Relaxed structures: P63/mmc Os(10-10) on Fm-3m TiC(100)

5 cells of Os(10-10) on 6 of TiC(100), with [2-423] along [01-3]; the film is strained by +0.3% and −4.9% in the plane and +1.4% along its normal. The learned potential PET-MAD placed the film on the substrate, for up to three pairs of terminations. DFT then relaxed up to 6 Å on each side of the interface, with the rest of the substrate held and the rest of the film rigid, and the same atoms of each slab alone.

The interface (C36Os50Ti36), relaxed in r2SCAN+rVV10:
122
Lattice="3.0589 6.1178 0 -6.1178 6.1178 0 0 0 38.4" pbc="T T F"
C -0.001 0 7.65
C -3.06 3.059 7.65
C -0.001 3.059 7.65
C -3.06 6.118 7.65
C -0.001 6.118 7.65
C -3.06 9.177 7.65
Ti -1.531 1.53 7.751
Ti -4.59 4.589 7.751
Ti -1.531 4.589 7.751
Ti 1.528 4.589 7.751
Ti -4.59 7.648 7.751
Ti -1.531 7.648 7.751
Ti -0.001 0.002 9.84
Ti -3.06 3.061 9.84
Ti -0.001 3.061 9.84
C -1.531 4.588 9.823
C 1.528 4.588 9.823
Ti -3.06 6.12 9.84
Ti -0.001 6.12 9.84
C -4.59 7.647 9.823
C -1.531 7.647 9.823
C 1.528 7.647 9.823
Ti -3.06 9.178 9.84
C -1.531 10.706 9.823
Ti -1.53 1.532 11.984
C 0 3.058 11.976
Ti -4.589 4.591 11.984
Ti -1.53 4.591 11.984
Ti 1.528 4.591 11.984
C -3.059 6.117 11.976
C 0 6.117 11.976
C 3.058 6.117 11.976
Ti -4.589 7.649 11.984
Ti -1.53 7.649 11.984
C -3.059 9.176 11.976
C 0 9.176 11.976
Ti 0.006 3.077 14.114
C 1.529 4.589 14.14
Ti -3.044 6.115 14.126
Ti -0.008 6.111 14.136
Ti -3.052 9.184 14.136
Ti -0.016 9.18 14.126
Ti -3.066 12.218 14.114
C -1.523 4.591 14.154
C -4.582 7.649 14.152
C -1.53 7.648 14.159
C 1.521 7.647 14.152
C -1.538 10.705 14.154
Ti -4.577 7.641 16.174
Ti 1.516 7.654 16.174
C -0.019 0.034 16.291
C 0.017 3.026 16.291
Ti -1.504 4.566 16.268
Ti 1.529 4.589 16.305
C -3.062 6.126 16.296
Ti -1.53 7.648 16.306
C 0.001 9.169 16.296
Ti -1.557 10.729 16.268
C -0.004 6.135 16.371
C -3.057 9.16 16.371
Ti -3.062 3.184 18.338
Ti -3.057 5.993 18.338
Ti 0.127 3.032 18.352
C 1.529 4.589 18.445
Ti 2.931 6.145 18.352
C -1.49 4.511 18.507
C -4.63 4.667 18.506
Ti -0.071 6.06 18.532
Ti -2.99 9.235 18.532
C -1.53 7.647 18.749
C -1.541 1.653 19.242
C -4.579 7.524 19.242
Os -1.043 3.427 20.46
Os 1.529 4.588 20.453
Os -5.077 5.749 20.46
Os -2.738 7.129 20.494
Os -0.323 8.165 20.494
Os 1.85 7.044 21.252
Os -4.911 8.25 21.252
Os -3.06 4.588 21.434
Os -0.633 5.786 21.391
Os -2.428 9.508 21.391
Os -2.142 2.716 22.943
Os 0.301 3.948 22.891
Os -3.977 6.46 22.943
Os -3.362 11.346 22.891
Os -1.53 7.647 22.965
Os -0.001 1.529 23.685
Os -1.849 5.183 23.728
Os 0.602 6.396 23.701
Os -3.662 8.898 23.701
Os -1.211 10.111 23.728
Os -0.915 3.357 25.321
Os 1.528 4.588 25.315
Os -5.205 5.819 25.321
Os -2.755 7.04 25.313
Os -0.306 8.254 25.313
Os -3.06 4.588 26.142
Os -0.613 5.812 26.142
Os 1.834 7.035 26.142
Os -4.895 8.259 26.142
Os -2.448 9.482 26.142
Os -2.142 2.752 27.748
Os 0.305 3.976 27.748
Os -3.977 6.423 27.748
Os -1.53 7.647 27.748
Os -3.366 11.317 27.748
Os 0.001 1.528 28.554
Os -1.835 5.199 28.554
Os 0.613 6.423 28.554
Os -3.67 8.87 28.554
Os -1.223 10.093 28.554
Os -0.915 3.366 30.128
Os 1.532 4.589 30.128
Os -5.198 5.813 30.128
Os -2.751 7.036 30.128
Os -0.304 8.26 30.128
Os -3.055 4.591 30.841
Os -0.608 5.814 30.841
Os 1.839 7.038 30.841
Os -4.89 8.261 30.841
Os -2.443 9.485 30.841

The strained slab of P63/mmc Os(10-10) alone (Os50), relaxed in r2SCAN+rVV10:
50
Lattice="3.0589 6.1178 0 -6.1178 6.1178 0 0 0 24" pbc="T T F"
Os -0.922 3.362 6.823
Os 1.525 4.586 6.823
Os -5.204 5.81 6.823
Os -2.757 7.033 6.823
Os -0.31 8.257 6.823
Os -3.063 4.586 7.572
Os -0.616 5.81 7.572
Os 1.831 7.033 7.572
Os -4.898 8.257 7.572
Os -2.451 9.48 7.572
Os -2.145 2.751 9.17
Os 0.302 3.974 9.17
Os -3.98 6.421 9.17
Os -1.533 7.645 9.17
Os -3.369 11.316 9.17
Os -0.004 1.527 9.964
Os -1.839 5.198 9.964
Os 0.608 6.421 9.964
Os -3.674 8.868 9.964
Os -1.227 10.092 9.964
Os -0.922 3.362 11.566
Os 1.525 4.586 11.566
Os -5.204 5.809 11.566
Os -2.757 7.033 11.566
Os -0.31 8.257 11.566
Os -3.063 4.586 12.399
Os -0.616 5.81 12.399
Os 1.831 7.033 12.399
Os -4.899 8.257 12.399
Os -2.451 9.48 12.399
Os -2.145 2.75 14.006
Os 0.302 3.974 14.006
Os -3.981 6.421 14.006
Os -1.534 7.645 14.006
Os -3.369 11.315 14.006
Os -0.002 1.526 14.811
Os -1.838 5.197 14.811
Os 0.609 6.42 14.811
Os -3.673 8.868 14.811
Os -1.226 10.091 14.811
Os -0.919 3.363 16.386
Os 1.529 4.587 16.386
Os -5.201 5.811 16.386
Os -2.754 7.034 16.386
Os -0.307 8.258 16.386
Os -3.058 4.589 17.098
Os -0.611 5.812 17.098
Os 1.836 7.036 17.098
Os -4.893 8.259 17.098
Os -2.446 9.483 17.098
